Relaxed structures from a DFT study of these cases:
- trimethylaluminium adsorbed on bare W(110)
- the reaction AlMe3 → AlMe2* + Me* (AlMe3 = trimethylaluminium) on bare W(110)
- the reaction AlMe3 → C3H8Al* + H* (by C-H scission; AlMe3 = trimethylaluminium) on bare W(110)

They can include metastable forms and reference structures, such as a clean host or a free molecule. Learned potentials proposed many of the starting structures, and made any amorphous part.

A slab (AlC3H9W64), relaxed in r2SCAN+rVV10 with the first 32 atoms held:
77
Lattice="10.9511 0 0 -3.6504 10.3248 0 0 0 27.5" pbc="T T F"
W 0.913 1.291 6
W 3.65 1.291 6
W 6.388 1.291 6
W 9.126 1.291 6
W 0 3.872 6
W 2.738 3.872 6
W 5.476 3.872 6
W 8.213 3.872 6
W -0.913 6.453 6
W 1.825 6.453 6
W 4.563 6.453 6
W 7.301 6.453 6
W -1.825 9.034 6
W 0.913 9.034 6
W 3.65 9.034 6
W 6.388 9.034 6
W 0 0 8.235
W 2.738 0 8.235
W 5.476 0 8.235
W 8.213 0 8.235
W -0.913 2.581 8.235
W 1.825 2.581 8.235
W 4.563 2.581 8.235
W 7.301 2.581 8.235
W -1.825 5.162 8.235
W 0.913 5.162 8.235
W 3.65 5.162 8.235
W 6.388 5.162 8.235
W -2.738 7.744 8.235
W 0 7.744 8.235
W 2.738 7.744 8.235
W 5.476 7.744 8.235
W 0.917 1.287 10.477
W 3.652 1.289 10.473
W 6.395 1.284 10.48
W 9.128 1.295 10.469
W 0.001 3.871 10.481
W 2.742 3.868 10.477
W 5.476 3.871 10.469
W 8.212 3.876 10.468
W 1.821 6.45 10.469
W -0.917 6.452 10.468
W 4.551 6.462 10.488
W 7.291 6.46 10.473
W -1.825 9.034 10.469
W 0.922 9.03 10.48
W 3.665 9.024 10.501
W 6.376 9.043 10.488
W 0.023 0.015 12.622
W 2.742 0.004 12.644
W 5.453 0.016 12.616
W -0.903 2.591 12.622
W 1.833 2.576 12.648
W 4.56 2.576 12.644
W 7.295 2.61 12.618
W 3.643 5.135 12.623
W 6.391 5.137 12.618
W 0.906 5.15 12.622
W 9.121 5.166 12.635
W -2.713 7.749 12.618
W -0.029 7.739 12.618
W 8.23 0.045 12.724
W 2.703 7.712 12.724
W 5.507 7.721 12.736
H 6.461 7.055 14.586
H 8.256 1.158 14.687
H 1.663 7.313 14.683
Al 4.126 8.698 14.825
C 8.02 0.287 15.344
C 5.729 7.567 15.271
C 2.404 7.828 15.342
H 7.1 0.587 15.853
H 5.348 6.734 15.87
H 6.381 8.207 15.872
H 1.811 8.592 15.851
H 8.86 0.287 16.046
H 2.685 7.035 16.044

A slab (AlC3H9W64), relaxed in r2SCAN+rVV10 with the first 32 atoms held:
77
Lattice="10.9511 0 0 -3.6504 10.3248 0 0 0 27.5" pbc="T T F"
W 0.913 1.291 6
W 3.65 1.291 6
W 6.388 1.291 6
W 9.126 1.291 6
W 0 3.872 6
W 2.738 3.872 6
W 5.476 3.872 6
W 8.213 3.872 6
W -0.913 6.453 6
W 1.825 6.453 6
W 4.563 6.453 6
W 7.301 6.453 6
W -1.825 9.034 6
W 0.913 9.034 6
W 3.65 9.034 6
W 6.388 9.034 6
W 0 0 8.235
W 2.738 0 8.235
W 5.476 0 8.235
W 8.213 0 8.235
W -0.913 2.581 8.235
W 1.825 2.581 8.235
W 4.563 2.581 8.235
W 7.301 2.581 8.235
W -1.825 5.162 8.235
W 0.913 5.162 8.235
W 3.65 5.162 8.235
W 6.388 5.162 8.235
W -2.738 7.744 8.235
W 0 7.744 8.235
W 2.738 7.744 8.235
W 5.476 7.744 8.235
W 0.908 1.283 10.459
W 3.656 1.286 10.486
W 6.38 1.298 10.485
W 9.121 1.294 10.481
W -0.002 3.872 10.48
W 2.741 3.874 10.481
W 5.469 3.875 10.493
W 8.221 3.874 10.466
W 1.836 6.446 10.484
W -0.907 6.451 10.478
W 4.564 6.451 10.469
W 7.307 6.451 10.473
W -1.822 9.031 10.478
W 0.912 9.025 10.465
W 3.643 9.04 10.478
W 6.388 9.03 10.476
W 0.015 0.007 12.638
W 1.794 2.54 12.635
W 10.012 2.57 12.648
W 9.123 5.145 12.637
W 6.402 5.175 12.624
W -2.719 7.739 12.641
W 0.016 7.741 12.637
W 2.734 7.794 12.617
W 5.494 7.753 12.611
W -0.912 10.321 12.638
W 4.619 10.298 12.635
W 5.486 0.016 12.676
W 4.518 2.6 12.695
W 7.287 2.57 12.677
W 0.896 5.137 12.654
W 3.686 5.186 12.767
C 5.824 1.682 14.357
H 5.778 0.636 14.768
H 6.793 2.084 14.764
Al 2.65 3.809 14.802
H 4.031 6.461 14.819
H 5.033 2.231 14.916
C 3.638 5.543 15.271
H 4.439 5.16 15.911
H 2.806 5.887 15.898
H 1.779 1.985 16.396
C 2.27 2.95 16.523
H 3.189 2.796 17.097
H 1.613 3.588 17.122

A slab (AlC3H9W64), relaxed in r2SCAN+rVV10 with the first 32 atoms held:
77
Lattice="10.9511 0 0 -3.6504 10.3248 0 0 0 27.5" pbc="T T F"
W 0.913 1.291 6
W 3.65 1.291 6
W 6.388 1.291 6
W 9.126 1.291 6
W 0 3.872 6
W 2.738 3.872 6
W 5.476 3.872 6
W 8.213 3.872 6
W -0.913 6.453 6
W 1.825 6.453 6
W 4.563 6.453 6
W 7.301 6.453 6
W -1.825 9.034 6
W 0.913 9.034 6
W 3.65 9.034 6
W 6.388 9.034 6
W 0 0 8.235
W 2.738 0 8.235
W 5.476 0 8.235
W 8.213 0 8.235
W -0.913 2.581 8.235
W 1.825 2.581 8.235
W 4.563 2.581 8.235
W 7.301 2.581 8.235
W -1.825 5.162 8.235
W 0.913 5.162 8.235
W 3.65 5.162 8.235
W 6.388 5.162 8.235
W -2.738 7.744 8.235
W 0 7.744 8.235
W 2.738 7.744 8.235
W 5.476 7.744 8.235
W 0.913 1.29 10.48
W 3.654 1.287 10.477
W 6.389 1.29 10.47
W 9.124 1.294 10.476
W -0.004 3.872 10.476
W 2.735 3.87 10.472
W 5.463 3.882 10.486
W 8.213 3.872 10.467
W 1.833 6.438 10.477
W -0.912 6.453 10.47
W 4.557 6.457 10.488
W 7.288 6.461 10.486
W -1.821 9.032 10.476
W 0.914 9.033 10.469
W 3.667 9.032 10.477
W 6.389 9.038 10.473
W 0.005 0.007 12.621
W 8.213 0.006 12.632
W 1.82 2.574 12.621
W 4.569 2.553 12.623
W 7.302 2.58 12.637
W 10.032 2.586 12.639
W 6.409 5.148 12.612
W -1.823 5.162 12.637
W 0.906 5.161 12.632
W -2.709 7.747 12.622
W 0.008 7.744 12.64
W 2.733 7.747 12.618
W -0.909 10.322 12.641
W 1.828 10.316 12.639
W 3.646 5.149 12.787
W 5.486 7.752 12.788
H 4.172 3.806 14.883
Al 3.95 6.884 14.895
H 6.92 7.716 14.881
C 3.847 4.807 15.188
C 5.87 7.675 15.193
H 2.896 4.684 15.708
H 5.664 8.61 15.717
H 4.614 5.051 15.944
H 5.908 6.868 15.945
H 1.907 7.248 16.408
C 2.944 7.592 16.424
H 2.927 8.684 16.415
H 3.388 7.271 17.373

A slab (AlC3H9W64), relaxed in r2SCAN+rVV10 with the first 32 atoms held:
77
Lattice="10.9511 0 0 -3.6504 10.3248 0 0 0 27.5" pbc="T T F"
W 0.913 1.291 6
W 3.65 1.291 6
W 6.388 1.291 6
W 9.126 1.291 6
W 0 3.872 6
W 2.738 3.872 6
W 5.476 3.872 6
W 8.213 3.872 6
W -0.913 6.453 6
W 1.825 6.453 6
W 4.563 6.453 6
W 7.301 6.453 6
W -1.825 9.034 6
W 0.913 9.034 6
W 3.65 9.034 6
W 6.388 9.034 6
W 0 0 8.235
W 2.738 0 8.235
W 5.476 0 8.235
W 8.213 0 8.235
W -0.913 2.581 8.235
W 1.825 2.581 8.235
W 4.563 2.581 8.235
W 7.301 2.581 8.235
W -1.825 5.162 8.235
W 0.913 5.162 8.235
W 3.65 5.162 8.235
W 6.388 5.162 8.235
W -2.738 7.744 8.235
W 0 7.744 8.235
W 2.738 7.744 8.235
W 5.476 7.744 8.235
W 0.905 1.298 10.484
W 3.645 1.294 10.481
W 6.384 1.283 10.459
W 9.132 1.287 10.486
W -0.007 3.875 10.494
W 2.745 3.874 10.466
W 5.473 3.871 10.479
W 8.215 3.875 10.481
W 7.312 6.445 10.485
W -0.912 6.451 10.469
W 1.832 6.451 10.473
W 4.569 6.45 10.479
W -1.832 9.04 10.478
W 0.912 9.029 10.476
W 3.654 9.031 10.478
W 6.388 9.025 10.466
W 5.491 0.006 12.638
W 7.272 2.538 12.634
W 4.537 2.57 12.647
W 3.649 5.145 12.638
W 0.929 5.175 12.622
W 2.756 7.739 12.641
W 5.492 7.742 12.638
W -2.74 7.792 12.618
W 0.019 7.753 12.611
W -0.858 10.298 12.634
W 4.563 10.32 12.639
W 0.011 0.015 12.676
W 1.812 2.569 12.676
W 9.993 2.596 12.691
W 6.375 5.138 12.656
W -1.791 5.188 12.77
C 0.343 1.686 14.358
H 0.299 0.64 14.768
H 1.312 2.089 14.763
Al 8.088 3.832 14.805
H -1.275 6.353 14.835
H -0.447 2.233 14.92
C -1.753 5.479 15.29
H -0.987 5.015 15.92
H 8.411 5.899 15.927
H 7.038 2.077 16.368
C 7.647 2.97 16.509
H 8.558 2.681 17.042
H 7.095 3.662 17.153

A slab (AlC3H9W64), relaxed in r2SCAN+rVV10 with the first 32 atoms held:
77
Lattice="10.9511 0 0 -3.6504 10.3248 0 0 0 27.5" pbc="T T F"
W 0.913 1.291 6
W 3.65 1.291 6
W 6.388 1.291 6
W 9.126 1.291 6
W 0 3.872 6
W 2.738 3.872 6
W 5.476 3.872 6
W 8.213 3.872 6
W -0.913 6.453 6
W 1.825 6.453 6
W 4.563 6.453 6
W 7.301 6.453 6
W -1.825 9.034 6
W 0.913 9.034 6
W 3.65 9.034 6
W 6.388 9.034 6
W 0 0 8.235
W 2.738 0 8.235
W 5.476 0 8.235
W 8.213 0 8.235
W -0.913 2.581 8.235
W 1.825 2.581 8.235
W 4.563 2.581 8.235
W 7.301 2.581 8.235
W -1.825 5.162 8.235
W 0.913 5.162 8.235
W 3.65 5.162 8.235
W 6.388 5.162 8.235
W -2.738 7.744 8.235
W 0 7.744 8.235
W 2.738 7.744 8.235
W 5.476 7.744 8.235
W 0.909 1.288 10.465
W 3.635 1.303 10.495
W 6.373 1.301 10.481
W 9.122 1.29 10.466
W 0.016 3.863 10.486
W 2.755 3.862 10.492
W 5.475 3.876 10.479
W 8.216 3.872 10.473
W -0.91 6.449 10.476
W 1.822 6.452 10.472
W 4.566 6.464 10.462
W 7.304 6.451 10.48
W -1.822 9.029 10.475
W 0.913 9.035 10.473
W 3.649 9.038 10.472
W 6.389 9.035 10.48
W 7.327 2.588 12.617
W 10.017 2.573 12.625
W -1.815 5.165 12.644
W 0.918 5.177 12.635
W 3.678 5.211 12.614
W 6.406 5.17 12.637
W -0.001 7.735 12.643
W 5.467 7.739 12.637
W 8.211 7.733 12.649
W 2.735 7.75 12.637
W -0.92 10.288 12.614
W 1.824 10.302 12.621
W 4.552 10.321 12.638
W 7.286 10.304 12.605
W 1.792 2.562 12.766
W 4.583 2.586 12.787
H 5.493 1.853 14.65
Al 3.125 3.674 14.845
C 1.507 2.293 15.13
C 4.716 2.423 15.218
H 0.436 2.49 15.207
H 1.671 1.222 15.26
H 4.237 1.65 15.827
H 5.309 3.091 15.849
H 3.783 5.865 16.046
H 1.872 2.726 16.088
C 3.047 5.078 16.224
H 2.062 5.552 16.244
H 3.244 4.652 17.214

A slab (AlC3H9W64), relaxed in r2SCAN+rVV10 with the first 32 atoms held:
77
Lattice="10.9511 0 0 -3.6504 10.3248 0 0 0 27.5" pbc="T T F"
W 0.913 1.291 6
W 3.65 1.291 6
W 6.388 1.291 6
W 9.126 1.291 6
W 0 3.872 6
W 2.738 3.872 6
W 5.476 3.872 6
W 8.213 3.872 6
W -0.913 6.453 6
W 1.825 6.453 6
W 4.563 6.453 6
W 7.301 6.453 6
W -1.825 9.034 6
W 0.913 9.034 6
W 3.65 9.034 6
W 6.388 9.034 6
W 0 0 8.235
W 2.738 0 8.235
W 5.476 0 8.235
W 8.213 0 8.235
W -0.913 2.581 8.235
W 1.825 2.581 8.235
W 4.563 2.581 8.235
W 7.301 2.581 8.235
W -1.825 5.162 8.235
W 0.913 5.162 8.235
W 3.65 5.162 8.235
W 6.388 5.162 8.235
W -2.738 7.744 8.235
W 0 7.744 8.235
W 2.738 7.744 8.235
W 5.476 7.744 8.235
W 0.919 1.288 10.477
W 3.653 1.288 10.474
W 6.394 1.284 10.481
W 9.125 1.295 10.47
W 0 3.871 10.482
W 2.742 3.866 10.477
W 5.477 3.87 10.47
W 8.211 3.877 10.47
W -0.918 6.454 10.47
W 1.82 6.452 10.47
W 4.552 6.457 10.48
W 7.29 6.461 10.475
W -1.823 9.033 10.47
W 0.922 9.031 10.48
W 3.664 9.024 10.501
W 6.38 9.044 10.481
W 0.028 0.012 12.613
W 2.747 0.002 12.645
W 5.462 0.01 12.624
W -0.903 2.593 12.624
W 1.832 2.576 12.648
W 4.564 2.573 12.645
W 7.296 2.614 12.622
W 0.905 5.149 12.624
W 3.647 5.132 12.613
W 6.393 5.143 12.629
W 9.122 5.165 12.639
W -2.719 7.745 12.629
W -0.032 7.738 12.622
W 8.234 0.049 12.715
W 2.699 7.708 12.714
W 5.512 7.716 12.731
H 8.36 1.092 14.767
H 1.754 7.245 14.766
Al 4.142 8.686 14.768
C 5.845 7.484 15.152
H 5.845 6.4 15.268
H 6.856 7.87 15.283
C 8.159 0.208 15.41
C 2.52 7.728 15.41
H 9.045 0.154 16.05
H 7.285 0.504 15.998
H 1.951 8.456 15.996
H 2.864 6.91 16.051
H 5.355 7.807 16.105

A slab (AlC3H9W64), relaxed in r2SCAN+rVV10 with the first 32 atoms held:
77
Lattice="10.9511 0 0 -3.6504 10.3248 0 0 0 27.5" pbc="T T F"
W 0.913 1.291 6
W 3.65 1.291 6
W 6.388 1.291 6
W 9.126 1.291 6
W 0 3.872 6
W 2.738 3.872 6
W 5.476 3.872 6
W 8.213 3.872 6
W -0.913 6.453 6
W 1.825 6.453 6
W 4.563 6.453 6
W 7.301 6.453 6
W -1.825 9.034 6
W 0.913 9.034 6
W 3.65 9.034 6
W 6.388 9.034 6
W 0 0 8.235
W 2.738 0 8.235
W 5.476 0 8.235
W 8.213 0 8.235
W -0.913 2.581 8.235
W 1.825 2.581 8.235
W 4.563 2.581 8.235
W 7.301 2.581 8.235
W -1.825 5.162 8.235
W 0.913 5.162 8.235
W 3.65 5.162 8.235
W 6.388 5.162 8.235
W -2.738 7.744 8.235
W 0 7.744 8.235
W 2.738 7.744 8.235
W 5.476 7.744 8.235
W 0.908 1.282 10.458
W 3.658 1.282 10.486
W 6.377 1.299 10.487
W 9.121 1.295 10.482
W -0.001 3.873 10.484
W 2.746 3.867 10.476
W 5.471 3.872 10.491
W 8.222 3.873 10.466
W 1.832 6.447 10.483
W -0.908 6.452 10.472
W 4.558 6.461 10.471
W 7.305 6.451 10.467
W -1.821 9.032 10.477
W 0.922 9.022 10.473
W 3.642 9.045 10.477
W 6.392 9.03 10.474
W 0.021 0.012 12.634
W 1.788 2.528 12.63
W 9.118 5.145 12.634
W 6.401 5.178 12.626
W -2.719 7.736 12.639
W 0.004 7.733 12.629
W 5.517 7.756 12.6
W -0.905 10.321 12.646
W 4.62 10.298 12.626
W 5.494 0.013 12.673
W 4.521 2.63 12.737
W 7.288 2.573 12.677
W 10.011 2.568 12.658
W 0.872 5.12 12.651
W 3.687 5.234 12.718
W 2.722 7.759 12.699
C 5.862 1.664 14.349
Al 2.75 3.721 14.711
C 3.183 6.443 14.653
H 3.081 7.593 14.667
H 5.786 0.624 14.77
H 6.816 2.061 14.785
H 5.053 2.237 14.874
H 2.329 6.165 15.281
H 4.095 6.355 15.252
C 2.769 3.738 16.665
H 2.752 2.717 17.056
H 3.663 4.234 17.054
H 1.897 4.256 17.07

A slab (AlC3H9W64), relaxed in r2SCAN+rVV10 with the first 32 atoms held:
77
Lattice="10.9511 0 0 -3.6504 10.3248 0 0 0 27.5" pbc="T T F"
W 0.913 1.291 6
W 3.65 1.291 6
W 6.388 1.291 6
W 9.126 1.291 6
W 0 3.872 6
W 2.738 3.872 6
W 5.476 3.872 6
W 8.213 3.872 6
W -0.913 6.453 6
W 1.825 6.453 6
W 4.563 6.453 6
W 7.301 6.453 6
W -1.825 9.034 6
W 0.913 9.034 6
W 3.65 9.034 6
W 6.388 9.034 6
W 0 0 8.235
W 2.738 0 8.235
W 5.476 0 8.235
W 8.213 0 8.235
W -0.913 2.581 8.235
W 1.825 2.581 8.235
W 4.563 2.581 8.235
W 7.301 2.581 8.235
W -1.825 5.162 8.235
W 0.913 5.162 8.235
W 3.65 5.162 8.235
W 6.388 5.162 8.235
W -2.738 7.744 8.235
W 0 7.744 8.235
W 2.738 7.744 8.235
W 5.476 7.744 8.235
W 0.909 1.293 10.478
W 3.658 1.279 10.473
W 6.377 1.296 10.479
W 9.122 1.294 10.467
W -0.004 3.874 10.467
W 2.742 3.86 10.478
W 5.472 3.88 10.488
W 8.215 3.871 10.461
W 1.827 6.446 10.474
W -0.921 6.462 10.479
W 4.546 6.464 10.478
W 7.291 6.454 10.488
W -1.811 9.031 10.473
W 0.923 9.027 10.481
W 3.658 9.034 10.474
W 6.401 9.034 10.478
W 0 0.027 12.605
W 5.479 0.005 12.644
W 8.211 0.008 12.629
W 1.8 2.572 12.606
W 7.315 2.584 12.633
W 10.024 2.592 12.639
W 6.419 5.141 12.612
W 9.128 5.148 12.633
W 0.906 5.162 12.629
W -0.003 7.74 12.644
W -0.907 10.321 12.634
W 4.573 2.584 12.704
W 3.628 5.098 12.722
W 2.739 7.743 12.689
W 8.214 7.734 12.704
W 5.529 7.786 12.721
H 4.332 2.782 14.686
C 4.196 3.931 14.657
C 6.818 7.644 14.658
H 7.948 7.894 14.687
Al 4.109 6.776 14.768
H 5.067 4.247 15.239
H 6.808 6.72 15.244
H 3.309 3.999 15.294
H 6.461 8.462 15.292
C 4.262 6.665 16.708
H 5.103 6.048 17.034
H 3.352 6.238 17.139
H 4.395 7.66 17.141
